Relaxed crystal structures

Mg2SnGeP4 (I-4), relaxed in r2SCANh:
{"group": "I-4", "cell": {"a": 5.819, "c": 11.048}, "sites": [["Mg", "2a", 0, 0, 0], ["Mg", "2c", 0, 0.5, 0.25], ["Sn", "2b", 0, 0, 0.5], ["Ge", "2d", 0, 0.5, 0.75], ["P", "8g", 0.2323, 0.2651, 0.6309]]}

Mg16TiSn7Ge8P32 (I-4), relaxed in r2SCANh:
{"group": "I-4", "cell": {"a": 11.617, "c": 22.08}, "sites": [["Mg", "2a", 0, 0, 0], ["Mg", "2b", 0, 0, 0.5], ["Mg", "4f", 0, 0.5, 0.5001], ["Mg", "8g", 0.0005, 0.2511, 0.6247], ["Mg", "8g", 0.0006, 0.2535, 0.1279], ["Mg", "8g", 0.2469, 0.2513, 0.2492], ["Ti", "2c", 0, 0.5, 0.25], ["Sn", "2d", 0, 0.5, 0.75], ["Sn", "4e", 0, 0, 0.2506], ["Sn", "8g", 0.249, 0.2493, 0.0004], ["Ge", "8g", 0.0001, 0.2487, 0.8746], ["Ge", "8g", 0.0013, 0.2493, 0.3754], ["P", "8g", 0.1054, 0.6296, 0.3125], ["P", "8g", 0.1163, 0.6336, 0.8153], ["P", "8g", 0.1172, 0.1317, 0.3159], ["P", "8g", 0.117, 0.1325, 0.8145], ["P", "8g", 0.1167, 0.3652, 0.9345], ["P", "8g", 0.1182, 0.3667, 0.4347], ["P", "8g", 0.1176, 0.8659, 0.4348], ["P", "8g", 0.119, 0.8684, 0.9333]]}

Mg16Sn8Ge8P31N (P1), relaxed in r2SCANh:
{"group": "P1", "cell": {"a": 11.576, "b": 11.553, "c": 13.678, "alpha": 114.78, "beta": 115.14, "gamma": 89.93}, "sites": [["Mg", "1a", 0, 0, 0], ["Mg", "1a", 0.1017, 0.3161, 0.2057], ["Mg", "1a", -0.0395, -0.0289, 0.4746], ["Mg", "1a", 0.0872, 0.3458, 0.7315], ["Mg", "1a", -0.0379, 0.4705, -0.0232], ["Mg", "1a", 0.0861, 0.8468, 0.2248], ["Mg", "1a", -0.0372, 0.4668, 0.4724], ["Mg", "1a", 0.0857, 0.8429, 0.724], ["Mg", "1a", 0.464, -0.0304, -0.0239], ["Mg", "1a", 0.5885, 0.3473, 0.2254], ["Mg", "1a", 0.4556, -0.0276, 0.4691], ["Mg", "1a", 0.5868, 0.3457, 0.7259], ["Mg", "1a", 0.4628, 0.4686, -0.0224], ["Mg", "1a", 0.5833, 0.8491, 0.2223], ["Mg", "1a", 0.4629, 0.4738, 0.4772], ["Mg", "1a", 0.592, 0.8509, 0.7297], ["Sn", "1a", 0.2101, 0.2112, -0.0112], ["Sn", "1a", 0.2095, 0.2216, 0.4748], ["Sn", "1a", 0.212, 0.722, -0.0247], ["Sn", "1a", 0.2122, 0.717, 0.4741], ["Sn", "1a", 0.7152, 0.2209, -0.0236], ["Sn", "1a", 0.7057, 0.2214, 0.4726], ["Sn", "1a", 0.7158, 0.7226, -0.0247], ["Sn", "1a", 0.7114, 0.7224, 0.4741], ["Ge", "1a", 0.3157, 0.1065, 0.21], ["Ge", "1a", 0.3345, 0.0957, 0.7272], ["Ge", "1a", 0.336, 0.5943, 0.2249], ["Ge", "1a", 0.338, 0.5951, 0.7265], ["Ge", "1a", 0.8386, 0.0963, 0.2243], ["Ge", "1a", 0.8367, 0.0951, 0.7275], ["Ge", "1a", 0.8405, 0.5942, 0.2255], ["Ge", "1a", 0.8383, 0.6004, 0.7269], ["N", "1a", 0.1723, 0.155, 0.107], ["P", "1a", 0.0163, 0.2717, 0.336], ["P", "1a", 0.3881, 0.4126, 0.1056], ["P", "1a", 0.2727, 0.0443, 0.3359], ["P", "1a", 0.159, 0.1551, 0.6073], ["P", "1a", 0.0175, 0.2679, 0.8528], ["P", "1a", 0.3935, 0.4183, 0.6063], ["P", "1a", 0.2774, 0.0365, 0.8483], ["P", "1a", 0.1606, 0.6541, 0.1061], ["P", "1a", 0.0152, 0.7723, 0.3453], ["P", "1a", 0.3855, 0.9272, 0.1055], ["P", "1a", 0.2756, 0.5324, 0.3398], ["P", "1a", 0.1607, 0.6517, 0.6062], ["P", "1a", 0.0153, 0.7794, 0.8501], ["P", "1a", 0.393, 0.9193, 0.6056], ["P", "1a", 0.2801, 0.539, 0.8466], ["P", "1a", 0.6612, 0.1541, 0.1061], ["P", "1a", 0.5058, 0.2741, 0.3388], ["P", "1a", 0.901, 0.4151, 0.1098], ["P", "1a", 0.7781, 0.0414, 0.3437], ["P", "1a", 0.659, 0.1524, 0.6058], ["P", "1a", 0.5141, 0.2699, 0.8448], ["P", "1a", 0.893, 0.4187, 0.6067], ["P", "1a", 0.792, 0.0394, 0.8545], ["P", "1a", 0.6633, 0.6543, 0.1063], ["P", "1a", 0.5114, 0.7718, 0.3416], ["P", "1a", 0.8972, 0.923, 0.1035], ["P", "1a", 0.78, 0.5399, 0.345], ["P", "1a", 0.6609, 0.6568, 0.6065], ["P", "1a", 0.5148, 0.7714, 0.8443], ["P", "1a", 0.8937, 0.9197, 0.6065], ["P", "1a", 0.7799, 0.5387, 0.8436]]}

Mg16Sn8Ge8BiP31 (P1), relaxed in r2SCANh:
{"group": "P1", "cell": {"a": 11.666, "b": 11.698, "c": 13.846, "alpha": 115.1, "beta": 114.87, "gamma": 90.03}, "sites": [["Mg", "1a", 0, 0, 0], ["Mg", "1a", 0.149, 0.4307, 0.2936], ["Mg", "1a", 0.0316, 0.0286, 0.5236], ["Mg", "1a", 0.1555, 0.4037, 0.7689], ["Mg", "1a", 0.0307, 0.5281, 0.0224], ["Mg", "1a", 0.1561, 0.9032, 0.2733], ["Mg", "1a", 0.0294, 0.5308, 0.5249], ["Mg", "1a", 0.1569, 0.9059, 0.774], ["Mg", "1a", 0.5291, 0.0295, 0.0233], ["Mg", "1a", 0.6539, 0.4024, 0.2729], ["Mg", "1a", 0.5346, 0.0272, 0.5272], ["Mg", "1a", 0.6561, 0.4034, 0.7728], ["Mg", "1a", 0.5295, 0.529, 0.0217], ["Mg", "1a", 0.6572, 0.9021, 0.2748], ["Mg", "1a", 0.5309, 0.5265, 0.5225], ["Mg", "1a", 0.652, 0.9007, 0.7706], ["Sn", "1a", 0.2798, 0.2839, 0.0154], ["Sn", "1a", 0.2826, 0.2776, 0.5241], ["Sn", "1a", 0.2814, 0.7777, 0.0237], ["Sn", "1a", 0.2809, 0.7826, 0.5247], ["Sn", "1a", 0.7798, 0.2789, 0.0235], ["Sn", "1a", 0.7838, 0.2774, 0.5237], ["Sn", "1a", 0.7774, 0.7768, 0.0236], ["Sn", "1a", 0.7811, 0.7777, 0.524], ["Ge", "1a", 0.4155, 0.1477, 0.2815], ["Ge", "1a", 0.4078, 0.1544, 0.7731], ["Ge", "1a", 0.4063, 0.6544, 0.2732], ["Ge", "1a", 0.405, 0.6539, 0.7724], ["Ge", "1a", 0.9048, 0.153, 0.2731], ["Ge", "1a", 0.9058, 0.1542, 0.7715], ["Ge", "1a", 0.9026, 0.6548, 0.2727], ["Ge", "1a", 0.9048, 0.6493, 0.7716], ["Bi", "1a", 0.2088, 0.2095, 0.1533], ["P", "1a", 0.0817, 0.329, 0.398], ["P", "1a", 0.4642, 0.4794, 0.154], ["P", "1a", 0.3518, 0.0937, 0.3983], ["P", "1a", 0.2316, 0.2108, 0.6541], ["P", "1a", 0.0797, 0.3317, 0.8858], ["P", "1a", 0.4623, 0.4768, 0.6541], ["P", "1a", 0.3489, 0.0998, 0.891], ["P", "1a", 0.2302, 0.7111, 0.1541], ["P", "1a", 0.0815, 0.8289, 0.3915], ["P", "1a", 0.466, 0.9726, 0.1548], ["P", "1a", 0.3517, 0.6032, 0.397], ["P", "1a", 0.2299, 0.7123, 0.6535], ["P", "1a", 0.0824, 0.8223, 0.8874], ["P", "1a", 0.463, 0.9771, 0.6554], ["P", "1a", 0.3473, 0.597, 0.8909], ["P", "1a", 0.7299, 0.2112, 0.1541], ["P", "1a", 0.5863, 0.3267, 0.3948], ["P", "1a", 0.9587, 0.4795, 0.1533], ["P", "1a", 0.8484, 0.0953, 0.3919], ["P", "1a", 0.7309, 0.2118, 0.6535], ["P", "1a", 0.5836, 0.3306, 0.8928], ["P", "1a", 0.9619, 0.4755, 0.6527], ["P", "1a", 0.8402, 0.0973, 0.8862], ["P", "1a", 0.7273, 0.7109, 0.1541], ["P", "1a", 0.5842, 0.829, 0.3939], ["P", "1a", 0.9594, 0.9733, 0.1541], ["P", "1a", 0.8468, 0.5965, 0.3917], ["P", "1a", 0.7306, 0.7102, 0.6546], ["P", "1a", 0.5819, 0.8294, 0.8926], ["P", "1a", 0.9622, 0.9761, 0.6538], ["P", "1a", 0.8474, 0.5973, 0.8932]]}

Mg16Sn8Ge8SbP31 (P1), relaxed in r2SCANh:
{"group": "P1", "cell": {"a": 11.664, "b": 11.685, "c": 13.836, "alpha": 115.08, "beta": 114.89, "gamma": 90.02}, "sites": [["Mg", "1a", 0, 0, 0], ["Mg", "1a", 0.1424, 0.415, 0.2816], ["Mg", "1a", 0.0242, 0.0204, 0.5171], ["Mg", "1a", 0.1483, 0.3955, 0.7631], ["Mg", "1a", 0.0235, 0.5202, 0.0163], ["Mg", "1a", 0.1488, 0.8951, 0.2669], ["Mg", "1a", 0.0226, 0.5226, 0.5184], ["Mg", "1a", 0.1492, 0.8973, 0.7677], ["Mg", "1a", 0.5224, 0.0212, 0.0169], ["Mg", "1a", 0.6473, 0.3944, 0.2666], ["Mg", "1a", 0.5269, 0.0195, 0.5203], ["Mg", "1a", 0.6488, 0.3954, 0.7665], ["Mg", "1a", 0.5227, 0.5212, 0.0155], ["Mg", "1a", 0.65, 0.894, 0.2683], ["Mg", "1a", 0.5233, 0.5188, 0.5161], ["Mg", "1a", 0.6455, 0.8929, 0.7646], ["Sn", "1a", 0.2737, 0.2756, 0.0093], ["Sn", "1a", 0.2749, 0.2698, 0.5174], ["Sn", "1a", 0.2737, 0.7698, 0.0171], ["Sn", "1a", 0.2735, 0.7733, 0.5178], ["Sn", "1a", 0.7726, 0.2706, 0.0168], ["Sn", "1a", 0.7764, 0.2698, 0.5177], ["Sn", "1a", 0.7711, 0.7692, 0.0171], ["Sn", "1a", 0.7738, 0.7697, 0.5175], ["Ge", "1a", 0.4079, 0.1402, 0.2743], ["Ge", "1a", 0.4002, 0.1458, 0.7663], ["Ge", "1a", 0.3989, 0.6462, 0.267], ["Ge", "1a", 0.3979, 0.6458, 0.7662], ["Ge", "1a", 0.8978, 0.145, 0.267], ["Ge", "1a", 0.8986, 0.1458, 0.7655], ["Ge", "1a", 0.8961, 0.6463, 0.2664], ["Ge", "1a", 0.8978, 0.6423, 0.7658], ["Sb", "1a", 0.2101, 0.2022, 0.1467], ["P", "1a", 0.0745, 0.3211, 0.3908], ["P", "1a", 0.4574, 0.4714, 0.1479], ["P", "1a", 0.344, 0.0861, 0.3909], ["P", "1a", 0.2242, 0.2026, 0.6475], ["P", "1a", 0.073, 0.3232, 0.8806], ["P", "1a", 0.4551, 0.4686, 0.6477], ["P", "1a", 0.3416, 0.0908, 0.8844], ["P", "1a", 0.223, 0.7031, 0.1477], ["P", "1a", 0.0745, 0.8207, 0.3853], ["P", "1a", 0.4585, 0.9647, 0.1483], ["P", "1a", 0.343, 0.5933, 0.3892], ["P", "1a", 0.2228, 0.7043, 0.6474], ["P", "1a", 0.0749, 0.8162, 0.8825], ["P", "1a", 0.4556, 0.9685, 0.6485], ["P", "1a", 0.3401, 0.589, 0.8848], ["P", "1a", 0.7229, 0.2031, 0.1477], ["P", "1a", 0.5789, 0.3193, 0.3883], ["P", "1a", 0.952, 0.4706, 0.1468], ["P", "1a", 0.8411, 0.0875, 0.3858], ["P", "1a", 0.7238, 0.2038, 0.6475], ["P", "1a", 0.576, 0.3221, 0.8862], ["P", "1a", 0.9549, 0.468, 0.6468], ["P", "1a", 0.8339, 0.0889, 0.8806], ["P", "1a", 0.7209, 0.7029, 0.1477], ["P", "1a", 0.5767, 0.8209, 0.3874], ["P", "1a", 0.9528, 0.9659, 0.1481], ["P", "1a", 0.8399, 0.5885, 0.3855], ["P", "1a", 0.7232, 0.702, 0.6479], ["P", "1a", 0.5749, 0.8212, 0.8862], ["P", "1a", 0.955, 0.968, 0.6475], ["P", "1a", 0.8403, 0.5892, 0.8867]]}

Mg16ZrSn8Ge7P32 (I-4), relaxed in r2SCANh:
{"group": "I-4", "cell": {"a": 11.665, "c": 22.196}, "sites": [["Mg", "2a", 0, 0, 0], ["Mg", "2b", 0, 0, 0.5], ["Mg", "4f", 0, 0.5, 0.0004], ["Mg", "8g", 0.0001, 0.2513, 0.6252], ["Mg", "8g", 0.002, 0.752, 0.124], ["Mg", "8g", 0.2471, 0.2524, 0.7494], ["Zr", "2c", 0, 0.5, 0.25], ["Sn", "8g", 0.0001, 0.7504, 0.8753], ["Sn", "8g", 0.0019, 0.2439, 0.3774], ["Ge", "2d", 0, 0.5, 0.75], ["Ge", "4e", 0, 0, 0.2499], ["Ge", "8g", 0.2491, 0.2508, 0.0008], ["P", "8g", 0.1148, 0.3827, 0.8096], ["P", "8g", 0.1157, 0.8834, 0.3099], ["P", "8g", 0.1162, 0.883, 0.8099], ["P", "8g", 0.1223, 0.3716, 0.3135], ["P", "8g", 0.1302, 0.8647, 0.5577], ["P", "8g", 0.1312, 0.1349, 0.9417], ["P", "8g", 0.1315, 0.6343, 0.4394], ["P", "8g", 0.1324, 0.6342, 0.9406]]}

Mg16Sn8Ge8AsP31 (P1), relaxed in r2SCANh:
{"group": "P1", "cell": {"a": 11.642, "b": 11.65, "c": 13.797, "alpha": 115, "beta": 114.94, "gamma": 90.01}, "sites": [["Mg", "1a", 0, 0, 0], ["Mg", "1a", 0.1303, 0.3875, 0.2597], ["Mg", "1a", 0.0073, 0.0063, 0.5053], ["Mg", "1a", 0.132, 0.3813, 0.7541], ["Mg", "1a", 0.007, 0.5063, 0.005], ["Mg", "1a", 0.1321, 0.8812, 0.2553], ["Mg", "1a", 0.0068, 0.5069, 0.5056], ["Mg", "1a", 0.1323, 0.8819, 0.7554], ["Mg", "1a", 0.5067, 0.0066, 0.0052], ["Mg", "1a", 0.6316, 0.3809, 0.2551], ["Mg", "1a", 0.5081, 0.0059, 0.5063], ["Mg", "1a", 0.6321, 0.3813, 0.7551], ["Mg", "1a", 0.5068, 0.5065, 0.0049], ["Mg", "1a", 0.6326, 0.8809, 0.2557], ["Mg", "1a", 0.507, 0.5058, 0.505], ["Mg", "1a", 0.6312, 0.8805, 0.7546], ["Sn", "1a", 0.2568, 0.2578, 0.003], ["Sn", "1a", 0.2575, 0.2561, 0.5054], ["Sn", "1a", 0.2572, 0.7561, 0.0053], ["Sn", "1a", 0.2571, 0.7572, 0.5056], ["Sn", "1a", 0.7568, 0.2564, 0.0052], ["Sn", "1a", 0.758, 0.2561, 0.5055], ["Sn", "1a", 0.7563, 0.7559, 0.0053], ["Sn", "1a", 0.7571, 0.7561, 0.5054], ["Ge", "1a", 0.3851, 0.1296, 0.2577], ["Ge", "1a", 0.3826, 0.1315, 0.7551], ["Ge", "1a", 0.3822, 0.6315, 0.2552], ["Ge", "1a", 0.3819, 0.6314, 0.755], ["Ge", "1a", 0.8819, 0.1312, 0.2552], ["Ge", "1a", 0.8821, 0.1314, 0.7548], ["Ge", "1a", 0.8813, 0.6316, 0.2551], ["Ge", "1a", 0.8818, 0.6303, 0.7548], ["As", "1a", 0.2016, 0.1888, 0.136], ["P", "1a", 0.0588, 0.3069, 0.3757], ["P", "1a", 0.4392, 0.4551, 0.1361], ["P", "1a", 0.3252, 0.0738, 0.3759], ["P", "1a", 0.2068, 0.189, 0.6361], ["P", "1a", 0.0582, 0.3077, 0.8727], ["P", "1a", 0.4386, 0.4544, 0.6361], ["P", "1a", 0.3244, 0.0754, 0.874], ["P", "1a", 0.2064, 0.6891, 0.1361], ["P", "1a", 0.0588, 0.8069, 0.3742], ["P", "1a", 0.4397, 0.9532, 0.1363], ["P", "1a", 0.3251, 0.5762, 0.3754], ["P", "1a", 0.2064, 0.6894, 0.636], ["P", "1a", 0.0589, 0.8054, 0.8732], ["P", "1a", 0.4388, 0.9543, 0.6364], ["P", "1a", 0.324, 0.5748, 0.874], ["P", "1a", 0.7064, 0.1891, 0.1361], ["P", "1a", 0.5601, 0.3064, 0.3751], ["P", "1a", 0.9376, 0.455, 0.1357], ["P", "1a", 0.8243, 0.0744, 0.3743], ["P", "1a", 0.7066, 0.1893, 0.636], ["P", "1a", 0.5592, 0.3073, 0.8744], ["P", "1a", 0.9386, 0.4542, 0.6358], ["P", "1a", 0.8222, 0.0748, 0.8727], ["P", "1a", 0.7058, 0.6891, 0.1361], ["P", "1a", 0.5594, 0.807, 0.3748], ["P", "1a", 0.938, 0.9535, 0.1362], ["P", "1a", 0.8239, 0.5746, 0.3742], ["P", "1a", 0.7065, 0.6888, 0.6361], ["P", "1a", 0.5588, 0.8071, 0.8744], ["P", "1a", 0.9386, 0.9542, 0.636], ["P", "1a", 0.824, 0.5748, 0.8745]]}

Mg16HfSn7Ge8P32 (I-4), relaxed in r2SCANh:
{"group": "I-4", "cell": {"a": 11.625, "c": 22.168}, "sites": [["Mg", "2a", 0, 0, 0], ["Mg", "2b", 0, 0, 0.5], ["Mg", "4f", 0, 0.5, 0], ["Mg", "8g", 0.0003, 0.2512, 0.6249], ["Mg", "8g", 0.0009, 0.2516, 0.1262], ["Mg", "8g", 0.2486, 0.2498, 0.2496], ["Hf", "2c", 0, 0.5, 0.25], ["Sn", "2d", 0, 0.5, 0.75], ["Sn", "4e", 0, 0, 0.2503], ["Sn", "8g", 0.2494, 0.7503, 1], ["Ge", "8g", 0, 0.2472, 0.3762], ["Ge", "8g", 0.0003, 0.249, 0.8748], ["P", "8g", 0.1115, 0.6343, 0.3152], ["P", "8g", 0.1157, 0.6333, 0.8153], ["P", "8g", 0.1167, 0.1316, 0.3159], ["P", "8g", 0.1169, 0.1324, 0.815], ["P", "8g", 0.1174, 0.366, 0.4345], ["P", "8g", 0.117, 0.3655, 0.9346], ["P", "8g", 0.1179, 0.8672, 0.9341], ["P", "8g", 0.1184, 0.8676, 0.4354]]}

Mg16Sn7Ge8SiP32 (I-4), relaxed in r2SCANh:
{"group": "I-4", "cell": {"a": 11.618, "c": 21.914}, "sites": [["Mg", "2a", 0, 0, 0], ["Mg", "2b", 0, 0, 0.5], ["Mg", "4f", 0, 0.5, 0.0003], ["Mg", "8g", 0.0001, 0.2532, 0.6283], ["Mg", "8g", 0.0008, 0.2495, 0.1245], ["Mg", "8g", 0.247, 0.2525, 0.7493], ["Sn", "2c", 0, 0.5, 0.25], ["Sn", "4e", 0, 0, 0.2495], ["Sn", "8g", 0.249, 0.25, 0.5004], ["Ge", "8g", 0.0004, 0.7506, 0.3747], ["Ge", "8g", 0.0025, 0.2548, 0.873], ["Si", "2d", 0, 0.5, 0.75], ["P", "8g", 0.1048, 0.6224, 0.809], ["P", "8g", 0.1154, 0.8624, 0.9333], ["P", "8g", 0.1163, 0.133, 0.3146], ["P", "8g", 0.1174, 0.1324, 0.8156], ["P", "8g", 0.1171, 0.3659, 0.4343], ["P", "8g", 0.1174, 0.6332, 0.3153], ["P", "8g", 0.1191, 0.3679, 0.9348], ["P", "8g", 0.1195, 0.8683, 0.433]]}
